Relaxed point defects in N2Th3Te2O (P-4m2)

Each is one defect in a periodic cell, named by the atoms that it adds and removes. Nearby atoms may have rearranged, and its site needn't be the most stable one. Unless it was free, the lattice is the bulk crystal's, which may come from another functional.

Te in place of one Th atom (N32O16Te33Th47, charge -1, atomic moments summing to 0.6 μB), relaxed in r2SCAN+rVV10:
128
Lattice="8.2113 8.2113 0 -8.2113 8.2113 0 0 0 20.8637" pbc="T T T"
N -4.105 4.105 0.005
N 4.103 4.105 0.004
N -6.159 6.16 0.008
N -2.054 6.155 0.007
N 2.053 6.155 0.007
N 6.157 6.16 0.008
N -4.108 8.21 0.005
N -0.001 8.211 0.016
N 4.106 8.21 0.005
N -2.053 10.263 0.016
N 2.051 10.263 0.016
N -0.001 12.315 0.016
Th -0.001 2.052 1.119
Th -4.106 6.158 1.13
Th 0 6.153 1.13
Th 4.105 6.157 1.13
Th -4.111 10.263 1.129
Th -0.001 10.263 1.142
Th 4.109 10.263 1.13
Th -0.001 14.373 1.13
Te -2.053 4.104 3.253
Te 2.051 4.103 3.25
Te -6.159 8.212 3.253
Te -2.055 8.209 3.258
Te 2.054 8.21 3.262
Te 6.157 8.209 3.255
Te -2.055 12.318 3.258
Te 2.054 12.317 3.258
Th -0.001 2.051 5.378
Th -4.107 6.157 5.357
Th -0.002 6.163 5.375
Th 4.104 6.156 5.357
Th -4.103 10.262 5.378
Th -0.002 10.262 5.377
Th 4.1 10.262 5.378
Th -0.001 14.362 5.375
N -4.106 4.115 6.41
N -0.002 4.114 6.397
N 4.103 4.115 6.411
O -6.152 6.155 6.405
O -2.063 6.159 6.405
O 2.059 6.159 6.405
O 6.148 6.155 6.405
N -4.109 8.199 6.411
N -0.002 8.212 6.411
N 4.105 8.199 6.41
O -6.151 10.263 6.388
O -2.055 10.263 6.405
O 2.051 10.263 6.405
O 6.148 10.262 6.387
N -0.002 12.313 6.411
N -0.001 16.411 6.398
Th -2.069 4.119 7.769
Th 2.065 4.12 7.77
Th -6.146 8.194 7.771
Th -2.052 8.213 7.794
Th 2.048 8.211 7.794
Th 6.142 8.194 7.769
Th -2.051 12.313 7.794
Th 2.048 12.314 7.794
Te 0 2.052 9.133
Te 4.101 10.262 9.248
Te -4.101 6.155 9.311
Te -0.006 6.163 9.25
Te 4.108 6.156 9.31
Te -4.111 10.264 9.25
Te 0.004 10.263 9.268
Te -0.006 14.361 9.252
Te -2.04 4.103 11.538
Te 2.035 4.1 11.539
Te -6.174 8.213 11.541
Te 6.172 8.209 11.54
Te -2.063 8.215 11.566
Te 2.056 8.222 11.569
Te -2.065 12.311 11.569
Te 2.058 12.302 11.568
Te -0.004 2.05 12.24
Th -4.109 6.157 13.118
Th -0.003 6.171 13.118
Th 4.102 6.157 13.119
Th -4.126 10.262 13.127
Th -0.004 10.262 13.098
Th 4.12 10.262 13.129
Th -0.003 14.352 13.119
N -4.121 4.129 14.436
N 4.115 4.128 14.435
O -6.117 6.127 14.433
O 6.11 6.127 14.433
O -2.101 6.187 14.433
O 2.094 6.186 14.433
N -4.096 8.184 14.435
N 4.09 8.184 14.436
N -0.003 8.223 14.472
O -2.068 10.262 14.466
O 2.061 10.262 14.466
N -0.003 12.301 14.472
N -0.004 4.385 14.559
O -5.967 10.262 14.558
O 5.961 10.262 14.559
N -0.004 16.139 14.559
Th -2.01 4.083 15.454
Th 2.002 4.083 15.453
Th -6.209 8.23 15.454
Th -2.075 8.202 15.5
Th 2.068 8.202 15.5
Th 6.202 8.229 15.455
Th -2.075 12.322 15.5
Th 2.068 12.322 15.5
Te -0.001 2.052 17.602
Te -4.108 6.156 17.638
Te 4.103 6.155 17.634
Te -0.001 10.263 17.639
Te -0.002 6.185 17.666
Te -4.081 10.261 17.654
Te 4.078 10.261 17.654
Te -0.004 14.341 17.665
Th -2.057 4.109 19.718
Th 2.056 4.109 19.718
Th -6.156 8.206 19.718
Th -2.05 8.213 19.731
Th 2.049 8.213 19.731
Th 6.154 8.206 19.718
Th -2.05 12.313 19.731
Th 2.049 12.313 19.731
N -0.001 0 20.858
N -2.053 2.052 20.858
N 2.052 2.052 20.858
N -0.001 4.104 20.857

Te in place of one Th atom (N32O16Te33Th47, charge -3, atomic moments summing to 0.6 μB), relaxed in r2SCAN+rVV10:
128
Lattice="8.2113 8.2113 0 -8.2113 8.2113 0 0 0 20.8637" pbc="T T T"
N 6.141 10.17 0.047
N -0.032 16.34 0.039
N -0.032 3.995 0.058
N -6.203 10.17 0.062
Th -4.122 6.051 1.11
Th -0.031 6.078 1.148
Th 4.072 6.066 1.119
Th -4.118 10.172 1.147
Th -0.03 10.176 1.129
Th 4.065 10.166 1.14
Th -0.035 14.258 1.126
Th -0.044 1.945 1.272
Te -6.047 7.953 3.106
Te 5.977 7.989 3.121
Te -2.153 4.162 3.196
Te 2.112 4.166 3.189
Te -2.061 8.199 3.216
Te 2.003 8.199 3.203
Te -2.057 12.243 3.205
Te 1.998 12.237 3.196
Te 0.344 1.687 4.933
Th 0.015 6.131 5.389
Th -4.104 6.213 5.376
Th 4.097 6.215 5.372
Th -4.255 10.335 5.426
Th -0.027 10.289 5.373
Th 4.163 10.334 5.358
Th 0.01 14.424 5.351
N 0.056 0.115 6.309
N -4.144 4.159 6.394
N 4.141 4.181 6.423
O -6.165 6.195 6.397
O -2.065 6.224 6.411
O 6.173 6.231 6.373
O 2.073 6.252 6.437
N -0.01 8.245 6.42
N -4.123 8.255 6.436
N 4.103 8.27 6.402
O -2.099 10.304 6.401
O 2.054 10.307 6.385
N -0.013 12.36 6.372
N 0.035 4.342 6.636
O 6.01 10.327 6.567
O -5.86 10.354 6.931
Th -1.971 4.116 7.748
Th 6.162 8.358 7.714
Th -2.078 12.372 7.747
Th 2.069 12.365 7.74
Th -2.06 8.259 7.768
Th 2.059 8.268 7.764
Th 2.001 4.167 7.875
Th -6.116 8.317 7.864
Te -0.014 14.441 9.197
Te -4.095 6.192 9.292
Te 4.141 6.249 9.29
Te 0.002 10.329 9.271
Te 4.076 10.316 9.338
Te -0.013 2.095 9.401
Te -0.016 6.263 9.378
Te -4.012 10.319 9.459
Te -2.055 4.151 11.6
Te 2.062 4.153 11.571
Te -6.151 8.243 11.58
Te 6.161 8.243 11.612
Te -2.047 8.256 11.622
Te 2.059 8.265 11.601
Te -2.022 12.387 11.608
Te 2.037 12.37 11.594
Th 0.004 2.092 13.038
Th 0.005 6.198 13.045
Th -4.097 10.308 13.029
Th 4.108 10.306 13.047
Th -4.104 6.196 13.056
Th 4.111 6.202 13.055
Th 0.006 10.307 13.069
Th 0.006 14.415 13.087
O -2.051 2.089 14.445
O 2.059 2.09 14.43
N -4.106 4.141 14.44
N 0.007 4.136 14.437
N 4.108 4.144 14.433
O -2.051 6.191 14.448
O 2.056 6.191 14.441
N -4.107 8.246 14.436
N 0.005 8.249 14.449
N 4.107 8.248 14.444
O -2.05 10.304 14.443
O 2.056 10.303 14.448
N 0.009 0.038 14.451
O -6.154 6.198 14.455
O 6.161 6.197 14.462
N 0.006 12.354 14.464
Th -2.047 4.142 15.465
Th 2.058 4.141 15.467
Th -2.053 8.248 15.461
Th 2.058 8.245 15.47
Th -6.148 8.257 15.476
Th 6.159 8.254 15.473
Th -2.057 12.354 15.473
Th 2.062 12.355 15.479
Te -0.011 2.029 17.609
Te -4.115 6.139 17.596
Te -0.011 6.12 17.596
Te 4.091 6.137 17.596
Te -4.132 10.245 17.597
Te -0.015 10.233 17.59
Te 4.103 10.244 17.596
Te -0.014 14.357 17.601
Th -2.08 8.12 19.718
Th 2.018 8.118 19.719
Th -2.089 12.222 19.713
Th 2.025 12.221 19.713
Th -2.055 3.988 19.757
Th 1.998 3.988 19.771
Th -6.203 8.136 19.765
Th 6.143 8.133 19.753
N -2.064 6.068 20.829
N 2.006 6.07 20.834
N -4.128 8.132 20.836
N -0.031 8.127 20.843
N 4.07 8.129 20.825
N -2.081 10.177 20.84
N 2.022 10.176 20.84
N -4.138 12.212 20.836
N -0.032 12.219 20.826
N 4.082 12.211 20.827
N -2.081 14.275 20.822
N 2.019 14.273 20.824

Te in place of one Th atom (N32O16Te33Th47, charge -5, atomic moments summing to 0.6 μB), loosely relaxed in r2SCAN+rVV10:
128
Lattice="8.2113 8.2113 0 -8.2113 8.2113 0 0 0 20.8637" pbc="T T T"
N 2.004 2.035 0.038
N -0.048 4.088 0.035
N 8.164 8.193 0.033
N 6.111 10.247 0.041
Th 4.053 6.126 1.099
Th -4.158 6.153 1.094
Th -0.049 6.159 1.136
Th -4.139 10.244 1.142
Th -0.043 10.245 1.134
Th 4.038 10.245 1.138
Th -0.047 14.332 1.135
Th -0.052 2.034 1.281
Te -2.272 4.362 3.136
Te 5.941 7.949 3.132
Te 2.183 4.261 3.179
Te -6.012 8.027 3.162
Te 2.004 8.238 3.191
Te -2.032 8.267 3.206
Te -2.039 12.251 3.197
Te 1.999 12.266 3.197
Te -0.293 2.034 4.463
Th 0.014 6.094 5.383
Th -4.077 6.174 5.366
Th 4.133 6.163 5.363
Th -4.194 10.274 5.393
Th 0.045 10.275 5.376
Th 4.36 10.274 5.392
Th 0.016 14.459 5.386
N -4.068 4.121 6.408
O -6.119 6.136 6.404
O -2.047 6.216 6.423
O 2.092 6.2 6.402
N -4.07 8.222 6.414
N 0.032 8.218 6.406
N 4.144 8.213 6.407
O -2.046 10.274 6.39
O 2.135 10.274 6.376
N -4.071 12.326 6.411
N 0.032 12.331 6.405
O -2.048 14.333 6.42
N 0.006 4.352 6.677
O -5.99 10.273 6.659
N 0.008 16.186 6.694
O 5.986 10.275 6.862
Th -2.041 8.226 7.748
Th 2.112 8.229 7.726
Th -2.043 12.324 7.745
Th 2.114 12.32 7.727
Th -1.967 4.104 7.847
Th 2.003 4.076 7.772
Th -6.205 8.26 7.781
Th 6.241 8.232 7.851
Te -4.092 6.177 9.307
Te 4.109 6.154 9.304
Te 0.032 10.281 9.27
Te 0.04 6.234 9.421
Te -4.043 10.28 9.366
Te 4.06 10.281 9.442
Te 0.04 14.304 9.417
Te 0.029 2.066 9.456
Te -2.041 4.121 11.589
Te 2.071 4.126 11.61
Te -6.135 8.209 11.612
Te -2.03 8.221 11.623
Te 2.057 8.217 11.636
Te 6.168 8.215 11.595
Te -2.03 12.32 11.623
Te 2.06 12.326 11.634
Th 0.014 2.061 13.033
Th 0.012 6.168 13.045
Th -4.093 10.273 13.05
Th 4.118 10.272 13.039
Th 0.012 14.379 13.044
Th -4.092 6.169 13.054
Th 4.12 6.167 13.055
Th 0.012 10.272 13.075
N 0.008 0.012 14.44
O -2.041 2.06 14.437
O 2.062 2.06 14.446
N -4.088 4.116 14.443
N 0.008 4.109 14.439
N 4.115 4.115 14.449
O -2.043 6.163 14.448
O 6.168 6.169 14.448
N -4.097 8.217 14.449
N 4.123 8.215 14.446
O -6.148 6.17 14.45
O 2.064 6.163 14.451
N 0.008 8.221 14.46
O -2.045 10.271 14.462
O 2.065 10.272 14.461
N 0.009 12.321 14.458
Th -2.039 4.111 15.47
Th 2.061 4.113 15.468
Th -6.15 8.22 15.468
Th -2.045 8.214 15.473
Th 2.07 8.216 15.467
Th 6.173 8.222 15.47
Th -2.044 12.33 15.472
Th 2.071 12.329 15.465
Te -0.025 2.047 17.594
Te -0.014 6.145 17.591
Te -4.119 6.158 17.585
Te 4.093 6.159 17.586
Te -4.141 10.258 17.585
Te -0.018 10.259 17.581
Te 4.102 10.258 17.582
Te -0.017 14.376 17.586
Th -2.093 8.201 19.707
Th 2.008 8.194 19.712
Th -2.096 12.289 19.71
Th 2.007 12.295 19.71
Th -2.079 4.066 19.757
Th 1.98 4.06 19.755
Th -6.232 8.219 19.752
Th 6.131 8.211 19.758
N 4.062 4.065 20.807
N 1.99 6.141 20.807
N 6.127 6.128 20.805
N -2.083 6.153 20.802
N -4.148 8.217 20.802
N -0.041 8.203 20.823
N 4.058 8.204 20.813
N -2.091 10.246 20.832
N 2.007 10.246 20.825
N -0.042 12.289 20.822
N 4.058 12.286 20.812
N 1.989 14.351 20.804

Th in place of one O atom (N32O15Te32Th49, charge +2, atomic moments summing to 1.4 μB), loosely relaxed in r2SCAN+rVV10:
128
Lattice="8.2113 8.2113 0 -8.2113 8.2113 0 0 0 20.8637" pbc="T T T"
Th 0.01 1.742 1.045
Th -4.099 5.839 0.962
Th -4.125 9.953 1.045
Th -0.017 14.049 0.958
Th -0.008 5.884 1.094
Th 4.107 5.883 1.094
Th -0.009 9.995 1.09
Th 4.107 9.994 1.091
Te -6.17 7.627 2.436
Te 2.049 7.888 3.237
Te 2.054 12.042 3.242
Te 2.055 3.527 3.342
Te -2.087 4.245 3.358
Te -2.099 8.347 3.39
Te 6.191 8.351 3.39
Te -2.017 12.457 3.358
Th -6.149 8.664 5.1
Th -0.236 2.466 5.508
Th -4.017 6.215 5.461
Th -0.005 6.402 5.498
Th 4.116 6.405 5.498
Th 0.029 10.433 5.478
Th 4.083 10.432 5.478
Th -3.863 10.681 5.509
Th -0.081 14.431 5.458
O -6.155 6.36 6.405
N 0.117 0.253 6.451
O 2.055 6.355 6.535
N -4.212 8.464 6.453
O 2.055 10.422 6.53
O -2.145 2.26 6.638
N -4.116 4.255 6.562
N -0.021 4.374 6.604
N 4.133 4.378 6.604
O -2.063 6.368 6.583
O 6.175 6.371 6.582
N -0.001 8.396 6.552
N 4.111 8.397 6.554
O -1.955 10.474 6.637
N 0.017 12.469 6.559
Th -2.045 8.403 7.934
Th 6.155 8.403 7.935
Th 2.055 12.49 7.903
Th -2.08 4.316 8.03
Th 2.056 4.379 7.969
Th 2.055 8.397 7.952
Th -2.018 12.529 8.028
Th -6.157 8.349 8.219
Te 0.02 2.247 9.329
Te -4.119 10.459 9.325
Te -4.099 6.322 9.408
Te -0.012 6.353 9.423
Te 4.122 6.352 9.424
Te 0.012 10.43 9.416
Te 4.098 10.43 9.418
Te -0.002 14.534 9.408
Te -2.045 4.22 11.542
Te 2.056 4.223 11.545
Te -2.067 8.343 11.541
Te 6.176 8.344 11.54
Te -2.058 12.43 11.542
Te -6.155 8.339 11.571
Te 2.054 8.326 11.558
Te 2.055 12.442 11.551
Th -0.001 2.159 13.049
Th -4.1 6.252 13.042
Th 0.001 6.262 13.032
Th 4.107 6.262 13.031
Th -4.102 10.371 13.049
Th 0.002 10.361 13.03
Th 4.107 10.361 13.03
Th -0.002 14.464 13.042
N 0.004 0.081 14.395
O -2.05 2.136 14.4
O 2.054 2.136 14.402
N -4.101 4.185 14.394
N 0 4.187 14.399
N 4.108 4.187 14.399
O -6.157 6.242 14.394
O -2.052 6.239 14.395
O 2.054 6.239 14.4
O 6.16 6.239 14.394
N -4.108 8.292 14.396
N -0.002 8.289 14.395
N 4.11 8.289 14.395
O -2.053 10.348 14.401
O 2.054 10.345 14.402
N -0.003 12.397 14.394
Th -2.052 4.191 15.449
Th 2.054 4.194 15.449
Th -6.158 8.294 15.447
Th -2.053 8.293 15.442
Th 2.054 8.293 15.442
Th 6.16 8.294 15.441
Th -2.051 12.403 15.449
Th 2.054 12.401 15.435
Te 0.004 1.964 17.545
Te -4.091 6.061 17.533
Te -4.112 10.175 17.546
Te -0.021 14.273 17.531
Te 0.014 6.059 17.566
Te 4.084 6.061 17.564
Te -0.01 10.155 17.55
Te 4.113 10.154 17.551
Th -6.163 7.926 19.609
Th -2.027 7.941 19.649
Th 6.125 7.942 19.648
Th -2.093 12.018 19.649
Th 2.05 11.989 19.612
Th -2.022 3.809 19.651
Th 2.049 3.845 19.679
Th 2.049 7.936 19.705
N 2.049 14.042 20.643
N -4.082 7.93 20.718
N -6.163 9.994 20.744
N -0.033 16.142 20.716
N 0.006 3.839 20.84
N -2.018 5.881 20.784
N -2.057 9.996 20.816
N 2.049 9.988 20.837
N 6.155 9.997 20.815
N -4.119 12.049 20.839
N -0.023 12.008 20.759
N 4.121 12.01 20.761
N -2.096 14.092 20.78
N 2.049 5.894 20.855
N -0.001 7.946 20.852
N 4.099 7.946 20.852

Th in place of one O atom (N32O15Te32Th49, charge +4), loosely relaxed in r2SCAN+rVV10:
128
Lattice="8.2113 8.2113 0 -8.2113 8.2113 0 0 0 20.8637" pbc="T T T"
N 2.049 5.993 0.003
Th -4.105 5.955 0.996
Th -0.013 14.165 0.991
Th -0.002 1.849 1.056
Th -0.013 5.996 1.092
Th 4.11 5.996 1.092
Th -4.115 10.06 1.058
Th -0.005 10.089 1.084
Th 4.102 10.089 1.084
Te -6.181 7.77 2.645
Te -2.092 4.178 3.311
Te 2.045 8.004 3.285
Te -2.061 8.273 3.341
Te 6.145 8.274 3.339
Te 2.056 12.134 3.276
Te -2.006 12.391 3.315
Te 2.057 3.669 3.428
Th -0.292 2.433 5.4
Th -3.984 6.089 5.392
Th -6.141 8.671 5.425
Th 0.055 10.345 5.44
Th 4.056 10.343 5.439
Th -3.806 10.652 5.404
Th -0.114 14.307 5.394
Th 0.008 6.334 5.468
Th 4.102 6.338 5.467
O -6.153 6.364 6.208
N 0.081 0.195 6.351
N -4.165 8.404 6.367
N -4.127 4.195 6.524
O -2.064 6.285 6.533
O 2.055 6.265 6.516
O 6.175 6.291 6.534
N -0.004 8.325 6.538
N 4.112 8.325 6.541
O 2.055 10.352 6.523
N 0.028 12.409 6.524
O -2.142 2.201 6.564
N -0.042 4.268 6.555
N 4.155 4.274 6.558
O -1.957 10.417 6.566
Th 2.056 4.29 7.928
Th -2.011 8.334 7.908
Th 6.118 8.335 7.91
Th 2.055 12.407 7.888
Th -2.079 4.245 8.002
Th 2.054 8.325 7.956
Th -2.019 12.459 8.004
Th -6.153 8.348 8.415
Te -0.008 2.191 9.339
Te -4.111 6.273 9.343
Te 0.009 14.489 9.339
Te -0.005 6.276 9.386
Te 4.115 6.273 9.39
Te -4.086 10.408 9.35
Te 0.015 10.374 9.393
Te 4.094 10.375 9.393
Te -2.056 4.188 11.54
Te 2.059 4.182 11.534
Te -2.068 8.296 11.531
Te 2.055 8.286 11.54
Te 6.177 8.294 11.531
Te -2.047 12.397 11.539
Te 2.055 12.416 11.54
Te -6.154 8.296 11.597
Th 0.002 6.229 13.044
Th 4.107 6.229 13.044
Th 0.004 10.327 13.04
Th 4.105 10.328 13.039
Th -0.008 2.134 13.067
Th -4.095 6.214 13.074
Th -4.094 10.345 13.067
Th -0.007 14.425 13.074
N 0.006 0.056 14.404
O -2.052 2.111 14.404
O 2.054 2.11 14.407
N -4.102 4.16 14.404
N -0.002 4.16 14.406
N 4.11 4.159 14.405
O -6.157 6.219 14.409
O -2.052 6.213 14.407
O 2.054 6.213 14.404
O 6.16 6.213 14.406
N -4.109 8.267 14.404
N -0.001 8.264 14.399
N 4.11 8.264 14.398
O -2.052 10.323 14.405
O 2.054 10.32 14.401
N -0.002 12.371 14.404
Th -2.053 4.163 15.468
Th 2.054 4.168 15.462
Th -6.157 8.272 15.471
Th -2.049 8.269 15.458
Th 2.054 8.268 15.453
Th 6.157 8.27 15.458
Th -2.051 12.375 15.468
Th 2.054 12.371 15.455
Te 0 2.001 17.569
Te -4.098 6.097 17.558
Te 0.007 6.098 17.575
Te 4.093 6.097 17.576
Te -4.109 10.211 17.57
Te -0.006 10.193 17.563
Te 4.109 10.194 17.565
Te -0.009 14.307 17.557
Th -6.163 8.034 19.63
Th 2.049 12.107 19.632
Th -2.031 3.916 19.663
Th 2.048 3.941 19.694
Th -2.04 8.038 19.657
Th 2.048 8.032 19.689
Th 6.135 8.039 19.654
Th -2.085 12.124 19.662
N 2.048 14.165 20.719
N -2.032 5.983 20.805
N -4.096 8.033 20.763
N -0.002 8.042 20.841
N 4.098 8.042 20.84
N -6.163 10.091 20.793
N -2.059 10.091 20.826
N 2.049 10.086 20.833
N 6.155 10.092 20.823
N -0.018 12.119 20.784
N 4.114 12.122 20.786
N -2.084 14.193 20.801
N -0.021 16.245 20.758
N 0.002 3.937 20.857
N -4.117 12.147 20.858

Th in place of one O atom (N32O15Te32Th49, charge +3, atomic moments summing to 0.7 μB), relaxed in r2SCAN+rVV10:
128
Lattice="8.2113 8.2113 0 -8.2113 8.2113 0 0 0 20.8637" pbc="T T T"
N 2.049 5.965 -0.002
Th -4.098 5.92 0.984
Th -0.016 14.131 0.982
Th 0.004 1.821 1.055
Th -0.01 5.961 1.096
Th 4.108 5.96 1.096
Th -4.118 10.032 1.055
Th -0.007 10.064 1.087
Th 4.104 10.064 1.087
Te -6.165 7.742 2.547
Te -2.082 4.186 3.318
Te 2.051 7.97 3.27
Te 6.172 8.292 3.349
Te 2.054 12.099 3.261
Te -2.023 12.398 3.318
Te 2.054 3.611 3.385
Te -2.073 8.293 3.354
Th -6.152 8.569 5.312
Th -3.982 6.139 5.408
Th 0.04 10.37 5.447
Th 4.07 10.37 5.447
Th -0.117 14.351 5.406
Th -0.259 2.418 5.452
Th 0.009 6.345 5.478
Th 4.102 6.346 5.476
Th -3.84 10.631 5.455
O -6.156 6.319 6.273
N 0.064 0.213 6.419
N -4.161 8.424 6.424
N -4.113 4.211 6.525
O -2.052 6.305 6.549
O 2.055 6.293 6.523
O 6.163 6.307 6.548
N 0.003 8.344 6.534
N 4.107 8.344 6.535
O 2.055 10.379 6.51
N 0.013 12.424 6.525
O -2.147 2.215 6.596
N -0.021 4.296 6.576
N 4.133 4.298 6.576
O -1.953 10.428 6.597
Th -2.025 8.358 7.912
Th 2.055 8.35 7.946
Th 6.135 8.358 7.911
Th 2.055 12.444 7.868
Th -2.079 4.265 8.005
Th 2.055 4.321 7.953
Th -2.02 12.478 8.005
Th -6.156 8.362 8.347
Te -4.095 10.428 9.35
Te -0.005 2.216 9.351
Te -4.105 6.285 9.359
Te -0.009 6.304 9.401
Te 4.119 6.303 9.401
Te 0.02 10.399 9.397
Te 4.089 10.399 9.396
Te 0.003 14.495 9.363
Te -2.055 4.201 11.54
Te 2.055 4.201 11.546
Te -2.067 8.312 11.537
Te 6.173 8.311 11.539
Te -2.047 12.412 11.542
Te 2.053 12.427 11.549
Te -6.155 8.314 11.582
Te 2.055 8.301 11.553
Th 0.001 6.242 13.042
Th 4.107 6.242 13.043
Th 0.003 10.341 13.037
Th 4.105 10.341 13.037
Th -0.006 2.144 13.059
Th -4.097 6.229 13.063
Th -4.097 10.356 13.06
Th -0.006 14.44 13.063
N 0.007 0.067 14.401
O -2.051 2.122 14.405
O 2.054 2.119 14.405
N -4.101 4.172 14.404
N -0.002 4.172 14.405
N 4.109 4.171 14.406
O -6.158 6.23 14.405
O -2.052 6.224 14.406
O 2.054 6.224 14.407
O 6.161 6.224 14.407
N -4.11 8.279 14.402
N -0.002 8.276 14.401
N 4.11 8.276 14.401
O -2.052 10.333 14.405
O 2.054 10.331 14.404
N -0.002 12.383 14.404
Th 2.054 12.384 15.448
Th -2.052 4.174 15.463
Th 2.054 4.177 15.458
Th -6.157 8.282 15.465
Th -2.051 8.28 15.453
Th 2.054 8.279 15.452
Th 6.159 8.281 15.453
Th -2.052 12.385 15.463
Te -4.094 6.087 17.55
Te -0.016 14.298 17.547
Te 0.001 1.992 17.561
Te 0.011 6.091 17.578
Te 4.088 6.09 17.576
Te -4.111 10.202 17.561
Te -0.009 10.184 17.558
Te 4.11 10.183 17.559
Th -6.163 8.002 19.625
Th 2.049 12.073 19.628
Th -2.027 3.885 19.659
Th 2.049 3.915 19.688
Th -2.033 8.012 19.655
Th 2.049 8.006 19.699
Th 6.13 8.012 19.654
Th -2.088 12.095 19.657
N -4.088 8.004 20.744
N 2.049 14.128 20.695
N -0.026 16.216 20.742
N 0.004 3.909 20.848
N -2.025 5.954 20.795
N -0.001 8.015 20.847
N 4.098 8.014 20.847
N -6.162 10.064 20.772
N -2.057 10.066 20.821
N 2.049 10.059 20.836
N 6.155 10.066 20.821
N -4.117 12.12 20.847
N -0.02 12.088 20.775
N 4.118 12.088 20.776
N -2.089 14.165 20.794

Th in place of one O atom (N32O15Te32Th49, charge -1, atomic moments summing to 0.6 μB), loosely relaxed in r2SCAN+rVV10:
128
Lattice="8.2113 8.2113 0 -8.2113 8.2113 0 0 0 20.8637" pbc="T T T"
N 0.004 3.9 0.028
N 6.162 10.055 -0.001
N -4.125 12.111 0.048
N -6.163 10.045 0.055
Th -4.082 5.883 1.002
Th -0.032 14.094 1.02
Th -0.011 5.968 1.137
Th 4.089 5.97 1.148
Th 0.001 10.051 1.114
Th 4.093 10.056 1.117
Th 0 1.828 1.202
Th -4.105 10.026 1.198
Te -6.153 7.129 2.94
Te -2.193 4.124 3.223
Te 2.029 11.869 3.194
Te 2.09 8.07 3.263
Te -1.995 8.179 3.291
Te 6.132 8.195 3.3
Te -1.973 12.365 3.253
Te 1.932 4.276 3.356
Th -6.069 9.571 4.477
Th -0.407 2.396 5.39
Th -4.069 6.27 5.418
Th -0.017 6.341 5.424
Th 4.135 6.338 5.431
Th 0.055 10.405 5.435
Th 4.064 10.383 5.435
Th -3.696 10.552 5.394
Th 0.02 14.513 5.423
N -7.751 8.473 6.021
N -4.221 8.36 6.349
N -4.088 4.203 6.509
N -0.117 4.337 6.53
N 4.231 4.346 6.539
O -6.121 6.179 6.461
O 2.053 6.277 6.484
O -2.072 6.353 6.544
O 6.205 6.426 6.535
N 0.016 8.35 6.53
O 2.057 10.385 6.53
N 0.019 12.445 6.499
N 4.063 8.34 6.563
O 6.01 10.342 6.691
O -1.889 10.433 6.667
Th 2.063 4.273 7.774
Th -6.092 8.346 7.804
Th -2.021 8.342 7.9
Th 2.025 8.328 7.903
Th -1.996 12.514 7.944
Th 2.058 12.457 7.85
Th -2.102 4.285 7.963
Th 6 8.347 7.996
Te 0.037 2.153 9.179
Te -4.124 10.406 9.264
Te 0.033 14.58 9.275
Te -4.129 6.313 9.371
Te 0.008 6.266 9.396
Te 4.065 6.253 9.416
Te 0.016 10.386 9.422
Te 4.051 10.391 9.453
Te -2.044 4.167 11.561
Te 2.043 4.16 11.582
Te -6.166 8.308 11.604
Te -2.062 8.305 11.562
Te 2.045 8.283 11.591
Te 6.168 8.304 11.564
Te -2.051 12.401 11.559
Te 2.039 12.428 11.585
Th -0.003 6.221 13.049
Th -0.005 10.335 13.043
Th 4.101 10.334 13.046
Th 0 2.12 13.088
Th -4.107 6.234 13.053
Th 4.101 6.221 13.051
Th -4.11 10.335 13.068
Th -0.004 14.446 13.074
N -0.011 0.056 14.442
O -2.06 2.109 14.433
N -4.106 4.162 14.416
N -0.008 4.156 14.438
N 4.108 4.16 14.431
O -6.16 6.219 14.433
O -2.055 6.213 14.417
O 2.05 6.211 14.426
O 6.153 6.216 14.425
N -4.101 8.268 14.431
N -0.006 8.261 14.416
N 4.105 8.261 14.418
O -2.054 10.325 14.425
O 2.049 10.325 14.421
N -0.007 12.377 14.425
O 2.052 2.112 14.456
Th -2.063 4.169 15.475
Th 2.051 4.171 15.482
Th -6.156 8.266 15.477
Th -2.049 8.267 15.47
Th 2.047 8.27 15.456
Th 6.144 8.267 15.482
Th -2.052 12.378 15.478
Th 2.05 12.378 15.46
Te 0.013 1.982 17.594
Te -4.104 6.104 17.557
Te 0.003 6.094 17.575
Te 4.098 6.094 17.583
Te -4.123 10.2 17.593
Te -0.02 10.191 17.56
Te 4.113 10.188 17.559
Te -0.012 14.312 17.564
Th -2.005 3.856 19.702
Th -6.169 8.013 19.726
Th -2.059 8.014 19.706
Th 2.048 7.994 19.714
Th 6.155 8.012 19.725
Th -2.114 12.076 19.713
Th 2.044 12.07 19.65
Th 2.048 3.877 19.779
N 2.045 14.117 20.724
N -2.027 5.945 20.782
N -4.107 7.995 20.834
N -0.006 8.015 20.837
N 4.098 8.012 20.847
N 2.046 10.051 20.819
N -0.028 12.068 20.768
N 4.118 12.066 20.759
N -2.098 14.156 20.811
N -0.009 16.205 20.849
N 2.046 5.966 20.857
N -2.068 10.056 20.859
